Relaxed point defects in Fe5Al2Ga (I4/mmm)

Each is one defect in a periodic cell, named by the atoms that it adds and removes. Nearby atoms may have rearranged, and its site needn't be the most stable one. Unless it was free, the lattice is the bulk crystal's, which may come from another functional.

One Fe vacancy (Al20Fe49Ga10, net moment 2.6 μB), relaxed in r2SCAN:
79
Lattice="3.7459 0 14.2274 -7.4919 7.4919 -14.2274 -11.2378 -3.7459 -14.2274" pbc="T T T"
Fe -16.868 3.767 -23.119
Ga -14.992 3.746 -21.353
Fe -14.99 1.871 -19.588
Fe -13.109 3.75 -19.601
Al -13.112 1.875 -17.831
Al -11.244 3.746 -17.729
Al -14.982 3.75 -17.736
Fe -13.091 -0.008 -15.952
Fe -11.246 1.873 -15.979
Fe -13.129 3.755 -15.952
Fe -11.243 5.61 -15.962
Fe -11.233 -0.013 -14.167
Ga -13.111 1.873 -14.21
Ga -9.369 1.881 -14.224
Fe -11.234 3.745 -14.227
Ga -9.361 5.61 -14.224
Fe -9.321 0.023 -12.482
Fe -11.213 1.866 -12.456
Fe -13.078 3.713 -12.473
Fe -9.366 3.746 -12.458
Fe -7.516 5.625 -12.456
Al -11.235 -0.027 -10.801
Al -9.364 -1.875 -10.674
Al -11.225 3.743 -10.707
Al -7.504 3.749 -10.708
Al -9.366 1.872 -10.616
Al -9.365 5.62 -10.616
Al -5.619 5.618 -10.625
Fe -7.495 -1.864 -8.875
Fe -9.381 -0.02 -8.887
Fe -11.246 1.859 -8.88
Fe -7.488 1.865 -8.877
Fe -9.364 3.745 -8.859
Fe -5.609 3.722 -8.893
Fe -7.483 5.631 -8.882
Fe -9.374 -1.871 -7.119
Ga -7.491 0.002 -7.123
Fe -9.37 1.864 -7.123
Fe -5.611 1.871 -7.116
Ga -7.482 3.745 -7.124
Fe -5.619 5.619 -7.129
Fe -7.492 -1.871 -5.367
Fe -9.368 -0.003 -5.358
Fe -5.613 0.002 -5.355
Fe -7.492 1.871 -5.359
Fe -5.618 3.746 -5.352
Fe -7.486 5.625 -5.358
Fe -3.746 1.869 -5.339
Al -9.361 -1.873 -3.589
Al -5.62 -1.873 -3.596
Al -5.62 1.87 -3.592
Al -5.619 5.623 -3.591
Al -7.492 -0.004 -3.505
Al -3.745 -0.002 -3.48
Al -3.741 3.748 -3.493
Fe -5.62 3.746 -1.756
Fe -7.49 -1.876 -1.714
Fe -5.639 -0.015 -1.725
Fe -1.853 0.015 -1.723
Fe -3.743 1.879 -1.736
Fe -3.738 5.623 -1.749
Fe -3.747 0 -0.007
Fe -3.75 3.746 0
Ga -5.659 -1.878 0.072
Fe -0.004 0.013 0.06
Ga -1.833 1.878 0.072
Fe -3.761 -1.894 1.749
Fe -1.918 -0.024 1.745
Fe -3.732 1.896 1.749
Fe -1.905 3.779 1.753
Al -0.003 0.026 3.426
Al -3.746 0 3.51
Al -1.874 1.873 3.55
Fe -1.858 0.019 5.34
Fe -0.001 1.873 5.293
Fe -1.865 -1.863 7.102
Ga 0.004 0.015 7.103
Ga -0.006 3.731 7.106
Fe 1.871 0.002 8.871

One Ga vacancy (Al20Fe50Ga9, net moment 0.2 μB), relaxed in r2SCAN:
79
Lattice="3.7459 0 14.2274 -7.4919 7.4919 -14.2274 -11.2378 -3.7459 -14.2274" pbc="T T T"
Fe -16.915 3.745 -23.017
Ga -14.991 3.745 -21.342
Fe -13.123 5.602 -21.341
Fe -14.984 1.878 -19.59
Fe -13.106 3.748 -19.59
Al -13.11 1.874 -17.844
Al -14.99 3.749 -17.755
Al -11.234 3.753 -17.757
Fe -13.115 -0.002 -15.996
Fe -11.235 1.868 -15.993
Fe -13.104 3.749 -15.994
Fe -11.235 5.622 -15.99
Fe -11.241 0 -14.227
Ga -13.11 1.872 -14.23
Ga -9.365 1.874 -14.225
Fe -11.235 3.746 -14.228
Ga -9.364 5.618 -14.227
Fe -11.24 -1.876 -12.465
Fe -9.371 -0.003 -12.461
Fe -11.241 1.878 -12.462
Fe -13.114 3.748 -12.467
Fe -9.361 3.748 -12.459
Fe -7.489 5.623 -12.466
Al -11.241 -0.007 -10.698
Al -11.245 3.749 -10.697
Al -7.489 3.753 -10.697
Al -9.373 -1.88 -10.595
Al -9.365 1.872 -10.611
Al -9.356 5.625 -10.594
Al -5.625 5.627 -10.594
Fe -7.492 -1.872 -8.864
Fe -9.369 -0.002 -8.865
Fe -11.237 1.877 -8.865
Fe -7.492 1.868 -8.865
Fe -9.36 3.746 -8.865
Fe -5.62 3.744 -8.864
Fe -7.492 5.68 -8.79
Fe -9.353 -1.856 -7.114
Ga -7.484 0.001 -7.113
Fe -9.365 1.873 -7.114
Fe -5.636 1.886 -7.113
Ga -7.492 3.755 -7.114
Fe -5.602 5.606 -7.114
Fe -7.492 -1.874 -5.363
Fe -9.37 0 -5.362
Fe -5.561 0.001 -5.438
Fe -3.746 1.812 -5.437
Fe -7.493 1.869 -5.362
Fe -5.618 3.748 -5.363
Fe -7.492 5.679 -5.437
Al -9.373 -1.879 -3.633
Al -5.611 -1.866 -3.632
Al -5.613 1.865 -3.633
Al -5.624 5.628 -3.633
Al -7.485 -0.003 -3.53
Al -3.746 0 -3.538
Al -3.749 3.739 -3.53
Fe -7.493 -1.872 -1.77
Fe -5.615 -0.002 -1.76
Fe -1.877 0.002 -1.762
Fe -3.748 1.868 -1.761
Fe -5.617 3.746 -1.77
Fe -3.748 5.621 -1.767
Fe -7.49 -3.745 -0.008
Ga -5.619 -1.873 0
Fe -3.747 -0.001 0.008
Ga -1.873 1.874 0
Fe -3.746 3.746 0
Fe -3.745 -1.874 1.77
Fe -1.869 -0.002 1.762
Fe -3.744 1.871 1.767
Fe -1.875 3.746 1.77
Al -3.74 -0.003 3.528
Al 0 0 3.538
Al -1.868 1.864 3.633
Fe -1.814 0 5.439
Fe 0.001 1.813 5.437
Ga 0 3.737 7.114
Fe 1.814 0 8.788

One Al vacancy (Al19Fe50Ga10, net moment 0.3 μB), relaxed in r2SCAN:
79
Lattice="3.7459 0 14.2274 -7.4919 7.4919 -14.2274 -11.2378 -3.7459 -14.2274" pbc="T T T"
Fe -16.778 3.705 -23.055
Ga -14.967 3.749 -21.327
Fe -14.983 1.871 -19.587
Fe -13.11 3.75 -19.568
Al -13.11 1.872 -17.826
Al -14.99 3.748 -17.734
Al -11.231 3.752 -17.728
Fe -13.112 0 -15.962
Fe -11.24 1.875 -15.957
Fe -13.106 3.758 -15.98
Fe -11.236 5.627 -15.962
Fe -11.235 -3.737 -14.226
Fe -11.246 -0.006 -14.202
Ga -13.115 1.888 -14.201
Ga -9.368 1.868 -14.186
Fe -11.248 3.761 -14.2
Ga -9.358 5.636 -14.195
Fe -11.262 1.895 -12.455
Fe -9.355 3.766 -12.468
Fe -11.243 -1.917 -12.374
Fe -9.406 -0.031 -12.434
Fe -13.182 3.771 -12.413
Fe -7.479 5.66 -12.445
Al -11.252 0.022 -10.674
Al -9.363 1.89 -10.655
Al -7.473 3.736 -10.732
Al -11.236 3.769 -10.723
Al -9.333 5.643 -10.609
Al -5.651 5.664 -10.598
Al -9.458 -1.913 -10.488
Fe -7.496 -1.886 -8.874
Fe -9.331 0.058 -8.864
Fe -11.201 1.862 -8.866
Fe -7.502 1.92 -8.887
Fe -9.378 3.734 -8.88
Fe -5.626 3.786 -8.86
Fe -7.516 5.579 -8.843
Fe -9.383 -1.862 -7.172
Ga -11.23 -0.03 -7.176
Fe -5.609 1.898 -7.166
Fe -5.63 -1.876 -7.109
Ga -7.504 0.009 -7.109
Fe -9.364 1.883 -7.087
Ga -7.501 3.743 -7.105
Fe -5.607 5.615 -7.108
Fe -9.378 -0.017 -5.373
Fe -5.601 0.027 -5.394
Fe -3.75 1.872 -5.396
Fe -5.602 3.73 -5.374
Fe -7.496 5.635 -5.384
Fe -7.498 -1.866 -5.347
Fe -7.483 1.872 -5.343
Al -9.375 -1.872 -3.597
Al -5.617 -1.861 -3.608
Al -5.613 1.876 -3.586
Al -5.622 5.623 -3.614
Al -7.491 0.005 -3.503
Al -3.748 0.005 -3.506
Al -3.75 3.744 -3.497
Fe -7.496 -1.867 -1.759
Fe -5.62 0 -1.728
Fe -1.877 -0.001 -1.742
Fe -3.746 1.868 -1.717
Fe -5.618 3.752 -1.718
Fe -3.746 5.62 -1.741
Ga -5.645 -1.876 0.029
Fe -3.749 -0.006 0.04
Ga -1.851 1.861 0.033
Fe -3.731 3.744 0.035
Fe -3.768 -1.866 1.778
Fe -1.802 0.006 1.815
Fe -3.714 1.845 1.778
Fe -1.85 3.732 1.787
Al -3.758 -0.014 3.511
Al -1.797 1.829 3.721
Fe -0.006 -0.043 3.8
Fe -1.968 -0.022 5.395
Ga -0.008 0.054 6.988
Fe 1.848 0.023 8.829
